Relaxed structures: Pbcn AlTaO4(010) on R-3c Ga2O3(0001)

2 cells of AlTaO4(010) on 2 of Ga2O3(0001), with [001] along [1-210]; the film is strained by +5.0% and −3.2% in the plane and −0.2% along its normal. The learned potential PET-MAD placed the film on the substrate, for up to three pairs of terminations. DFT then relaxed up to 6 Å on each side of the interface, with the rest of the substrate held and the rest of the film rigid, and the same atoms of each slab alone.

The interface (16 Al, 32 Ga, 112 O and 16 Ta atoms), relaxed in r2SCAN+rVV10:
176
Lattice="4.9855 0 0 0 8.6351 0 0 0 53.76" pbc="T T F"
Ga 0 2.878 7.237
Ga 2.492 7.196 7.237
O 1.554 0.06 7.371
O 4.154 1.317 7.372
O 1.766 2.94 7.37
O 4.047 4.377 7.371
O 1.662 5.634 7.372
O 4.259 7.258 7.37
Ga 2.492 1.438 8.26
Ga 4.984 5.756 8.26
Ga 4.985 0 8.614
Ga 2.492 4.318 8.614
O 3.268 0.106 9.61
O 0.952 1.434 9.611
O 3.258 2.776 9.61
O 0.775 4.424 9.61
O 3.445 5.751 9.611
O 0.765 7.094 9.61
Ga 4.985 2.879 10.467
Ga 2.492 7.196 10.467
Ga 2.493 1.44 11.03
Ga 0 5.757 11.03
O 4.229 1.568 11.861
O 1.513 2.878 11.861
O 4.229 4.188 11.861
O 1.736 5.886 11.861
O 4.005 7.196 11.861
O 1.736 8.506 11.861
Ga 0 0 12.685
Ga 2.493 4.318 12.685
Ga 0 2.878 13.273
Ga 2.493 7.196 13.273
O 3.473 0 14.098
O 0.756 1.31 14.098
O 3.249 3.008 14.098
O 0.98 4.318 14.098
O 3.249 5.628 14.098
O 0.756 7.325 14.098
Ga 2.493 1.439 14.922
Ga 0 5.757 14.922
Ga 0 0 15.51
Ga 2.493 4.318 15.51
O 1.736 0.129 16.335
O 4.005 1.439 16.335
O 1.736 2.749 16.335
O 4.229 4.447 16.335
O 1.513 5.757 16.335
O 4.229 7.067 16.335
Ga 0 2.878 17.159
Ga 2.493 7.196 17.159
Ga 2.493 1.439 17.747
Ga 0 5.757 17.747
O 0.749 1.572 18.549
O 3.472 2.883 18.581
O 0.744 4.199 18.565
O 3.243 5.886 18.568
O 0.964 7.186 18.584
O 3.27 8.497 18.561
Ga 0.019 0.015 19.371
Ga 2.475 4.323 19.407
Ga 4.951 2.891 19.977
Ga 2.506 7.181 19.976
O 1.709 3.005 20.727
O 1.549 8.634 20.736
O 4.193 1.264 20.803
O 3.998 4.354 20.836
O 1.782 5.609 20.826
O 4.152 7.25 20.94
Ga 2.455 1.508 21.614
Ga 0.093 5.695 21.714
Ga 0.005 8.575 22.176
Ga 2.483 4.309 22.277
O 1.065 1.299 22.89
O 3.26 2.738 22.918
O 0.714 4.319 22.943
O 0.795 7.046 22.871
Ga 0.037 2.703 23.423
O 3.579 0.06 23.494
O 3.162 5.558 23.608
Ga 2.402 7.251 23.629
O 4.783 1.991 25.167
Al 3.447 0.671 25.301
O 2 8.076 25.271
O 1.982 3.84 25.369
Al 3.404 5.034 25.398
O 4.922 6.087 25.411
Ta 0.96 2.87 26.534
O 2.493 1.56 26.637
Ta 0.878 7.126 26.557
O 4.355 8.443 26.643
O 4.289 4.056 26.73
O 2.547 5.949 26.74
O 0.069 1.853 28.162
O 1.759 3.813 28.156
O 0.083 6.181 28.186
O 1.788 8.15 28.189
Ta 3.407 0.683 28.318
Ta 3.42 4.998 28.338
Al 0.913 2.83 29.534
Al 0.933 7.169 29.547
O 2.564 1.833 29.583
O 4.275 3.85 29.602
O 2.559 6.141 29.604
O 4.268 8.174 29.583
O 0.061 1.835 30.903
O 1.785 3.847 30.903
O 0.061 6.152 30.903
O 1.785 8.164 30.903
Al 3.417 2.841 30.957
Al 3.417 7.159 30.957
Ta 0.924 0.684 32.167
Ta 0.924 5.002 32.167
O 2.574 1.848 32.34
O 4.26 3.835 32.34
O 2.574 6.166 32.34
O 4.26 8.152 32.34
O 0.083 1.669 33.778
O 1.764 4.014 33.778
O 0.083 5.987 33.778
O 1.764 8.332 33.778
Ta 3.417 2.843 33.948
Ta 3.417 7.161 33.948
Al 0.926 0.683 35.161
O 2.571 1.699 35.223
O 4.264 3.986 35.221
Al 0.926 5.001 35.161
O 2.571 6.016 35.223
O 4.264 8.304 35.221
O 0.078 1.699 36.516
O 1.771 3.985 36.517
O 0.078 6.017 36.516
O 1.771 8.303 36.517
Al 3.418 0.685 36.578
Al 3.418 5.002 36.578
Ta 0.923 2.843 37.79
Ta 0.923 7.16 37.79
O 2.575 1.669 37.961
O 4.258 4.017 37.961
O 2.575 5.986 37.961
O 4.258 8.335 37.961
O 0.081 1.851 39.4
O 1.768 3.834 39.399
O 0.081 6.169 39.4
O 1.768 8.151 39.399
Ta 3.416 0.683 39.572
Ta 3.416 5 39.572
O 2.553 1.834 40.836
Al 0.924 2.843 40.783
O 4.279 3.849 40.838
O 2.553 6.152 40.836
Al 0.924 7.16 40.783
O 4.279 8.167 40.838
O 0.061 1.832 42.134
O 1.789 3.849 42.133
O 0.061 6.15 42.134
O 1.789 8.167 42.133
Al 3.418 2.841 42.239
Al 3.418 7.159 42.239
Ta 0.928 0.684 43.349
Ta 0.928 5.002 43.349
O 2.547 1.863 43.612
O 4.288 3.817 43.615
O 2.547 6.18 43.612
O 4.288 8.135 43.615
O 0.001 1.637 45.005
O 1.851 4.046 45.005
O 0.001 5.955 45.005
O 1.851 8.363 45.005
Ta 3.423 2.846 45.338
Ta 3.423 7.163 45.338
Al 0.93 0.686 46.177
Al 0.93 5.004 46.177
O 2.315 1.82 46.512
O 4.531 3.865 46.515
O 2.315 6.137 46.512
O 4.531 8.183 46.515

The strained slab of Pbcn AlTaO4(010) alone (16 Al, 64 O and 16 Ta atoms), relaxed in r2SCAN+rVV10:
96
Lattice="4.9855 0 0 0 8.6351 0 0 0 34.56" pbc="T T F"
O 4.795 1.81 6.642
O 2.028 3.864 6.645
O 4.794 6.128 6.642
O 2.028 8.182 6.645
Al 3.411 0.678 6.981
Al 3.411 4.996 6.981
Ta 0.917 2.836 7.812
Ta 0.917 7.153 7.812
O 2.492 1.635 8.159
O 4.333 4.042 8.159
O 2.492 5.953 8.159
O 4.333 8.36 8.159
O 0.057 1.863 9.538
O 1.788 3.817 9.54
O 0.057 6.18 9.538
O 1.788 8.134 9.54
Ta 3.412 0.678 9.802
Ta 3.412 4.996 9.802
Al 0.922 2.839 10.909
Al 0.922 7.157 10.909
O 2.549 1.831 11.025
O 4.282 3.848 11.025
O 2.548 6.148 11.026
O 4.282 8.165 11.025
O 0.06 1.833 12.314
O 1.784 3.845 12.314
O 0.06 6.15 12.314
O 1.784 8.162 12.314
Al 3.416 2.839 12.367
Al 3.416 7.157 12.367
Ta 0.923 0.682 13.577
Ta 0.923 5 13.577
O 2.573 1.846 13.751
O 4.259 3.833 13.751
O 2.573 6.164 13.751
O 4.259 8.15 13.751
O 0.082 1.667 15.188
O 1.763 4.012 15.189
O 0.082 5.985 15.188
O 1.763 8.33 15.189
Ta 3.415 2.841 15.359
Ta 3.415 7.159 15.359
Al 0.924 0.681 16.572
O 2.57 1.697 16.634
O 4.263 3.984 16.632
Al 0.924 4.999 16.572
O 2.57 6.014 16.634
O 4.263 8.302 16.632
O 0.076 1.697 17.927
O 1.77 3.983 17.928
O 0.076 6.015 17.927
O 1.77 8.301 17.928
Al 3.417 0.683 17.989
Al 3.417 5 17.989
Ta 0.922 2.841 19.201
Ta 0.922 7.158 19.201
O 2.573 1.667 19.372
O 4.257 4.015 19.372
O 2.573 5.984 19.372
O 4.257 8.333 19.372
O 0.08 1.849 20.81
O 1.767 3.832 20.81
O 0.08 6.167 20.81
O 1.767 8.149 20.81
Ta 3.415 0.681 20.983
Ta 3.415 4.998 20.983
O 2.552 1.832 22.247
Al 0.923 2.841 22.193
O 4.278 3.847 22.249
O 2.552 6.15 22.247
Al 0.923 7.159 22.193
O 4.278 8.165 22.249
O 0.06 1.83 23.544
O 1.788 3.847 23.543
O 0.06 6.148 23.544
O 1.788 8.165 23.543
Al 3.417 2.839 23.649
Al 3.417 7.157 23.649
Ta 0.927 0.682 24.76
Ta 0.927 5 24.76
O 2.546 1.861 25.023
O 4.287 3.815 25.026
O 2.546 6.178 25.023
O 4.287 8.133 25.026
O 0 1.635 26.416
O 1.849 4.044 26.416
O 0 5.953 26.416
O 1.849 8.361 26.416
Ta 3.422 2.844 26.749
Ta 3.422 7.162 26.749
Al 0.928 0.684 27.588
Al 0.928 5.002 27.588
O 2.314 1.818 27.923
O 4.53 3.863 27.926
O 2.314 6.135 27.923
O 4.53 8.181 27.926
